Relaxed structures: P43212 ZnP2(001) on P-4m2 AlInP2(001) [zincblende (100)]

5 cells of ZnP2(001) on 8 of AlInP2(001), with [2-10] along [110]; the film is strained by +0.4% and +0.4% in the plane and −0.3% along its normal. The learned potential PET-MAD placed the film on the substrate, for up to three pairs of terminations. DFT then relaxed up to 6 Å on each side of the interface, with the rest of the substrate held and the rest of the film rigid, and the same atoms of each slab alone.

The strained slab of P43212 ZnP2(001) alone (80 P and 40 Zn atoms), relaxed in r2SCAN+rVV10:
120
Lattice="7.9992 7.9992 0 -7.9992 7.9992 0 0 0 30.24" pbc="T T F"
P 3.091 3.108 6.87
P -1.709 4.707 6.87
P 4.69 7.908 6.873
P -0.11 9.508 6.872
P 1.491 14.307 6.871
Zn 2.098 5.179 7.298
Zn -2.702 6.779 7.298
Zn -7.501 8.38 7.298
Zn 3.698 9.98 7.299
Zn -1.102 11.58 7.298
P 1.718 2.105 8.224
P -3.082 3.705 8.224
P 3.317 6.903 8.224
P -1.482 8.503 8.224
P 0.117 13.303 8.224
P -0.025 5.165 8.267
P -4.824 6.765 8.267
P 6.376 8.366 8.268
P 1.575 9.965 8.268
P -3.225 11.565 8.268
P 0.394 3.401 9.464
P -4.406 5.001 9.463
P 1.993 8.201 9.464
P -2.806 9.801 9.463
P -1.206 14.601 9.463
Zn -1.738 2.325 9.614
Zn 4.662 5.524 9.614
Zn -0.138 7.123 9.614
Zn -4.937 8.724 9.614
Zn 1.462 11.924 9.614
Zn 1.408 4.043 11.468
Zn -3.391 5.642 11.468
Zn 3.008 8.842 11.468
Zn -1.791 10.442 11.468
Zn -0.191 15.242 11.468
P 3.545 5.098 11.623
P -1.255 6.698 11.623
P -6.054 8.298 11.623
P 5.144 9.898 11.623
P 0.345 11.497 11.624
P 1.63 2.128 12.844
P -3.17 3.728 12.844
P -0.044 5.339 12.817
P -4.844 6.939 12.817
P 3.23 6.927 12.844
P -1.57 8.527 12.844
P 6.355 8.539 12.817
P 1.556 10.138 12.817
P -3.244 11.738 12.817
P 0.03 13.326 12.844
P -1.395 4.063 14.035
P 5.004 7.263 14.035
P 0.204 8.863 14.035
P -4.595 10.462 14.035
P 1.804 13.662 14.035
Zn -0.312 1.934 14.197
Zn 1.287 6.733 14.197
Zn -3.512 8.333 14.197
Zn 2.887 11.533 14.197
Zn -1.912 13.133 14.197
Zn 2.781 3.475 16.044
Zn -2.019 5.075 16.044
Zn 4.381 8.275 16.044
Zn -0.419 9.875 16.044
Zn 1.181 14.674 16.044
P 0.124 0.808 16.204
P 1.724 5.607 16.204
P -3.076 7.207 16.204
P 3.324 10.407 16.204
P -1.476 12.007 16.204
P 1.481 2.026 17.392
P -3.319 3.626 17.392
P -0.108 5.303 17.419
P 3.081 6.825 17.392
P -4.907 6.903 17.419
P -1.719 8.425 17.392
P 6.291 8.503 17.419
P 1.492 10.103 17.419
P -3.308 11.703 17.419
P -0.119 13.225 17.392
P -2.039 2.279 18.611
P 4.36 5.479 18.611
P -0.439 7.079 18.611
P -5.239 8.678 18.611
P 1.161 11.878 18.611
Zn 0.091 3.36 18.772
Zn -4.708 4.96 18.772
Zn 6.491 6.56 18.772
Zn 1.691 8.16 18.772
Zn -3.108 9.759 18.772
Zn 3.333 4.868 20.614
Zn -1.466 6.468 20.614
Zn -6.266 8.068 20.614
Zn 4.933 9.668 20.614
Zn 0.134 11.268 20.614
P 1.208 3.816 20.761
P -3.592 5.415 20.761
P 2.808 8.615 20.761
P -1.992 10.215 20.761
P -0.392 15.014 20.761
P 1.44 1.976 22.001
P -3.36 3.576 22.001
P 0.024 5.195 21.953
P -4.775 6.795 21.953
P 3.04 6.776 22.001
P -1.76 8.376 22.001
P 6.424 8.395 21.953
P 1.624 9.994 21.953
P -3.175 11.594 21.953
P -0.16 13.175 22.001
Zn -1.254 3.508 22.933
Zn 5.146 6.708 22.933
Zn 0.346 8.308 22.933
Zn -4.453 9.908 22.933
Zn 1.946 13.107 22.933
P -0.197 1.473 23.344
P 1.403 6.273 23.344
P -3.396 7.872 23.344
P 3.003 11.072 23.344
P -1.796 12.672 23.344
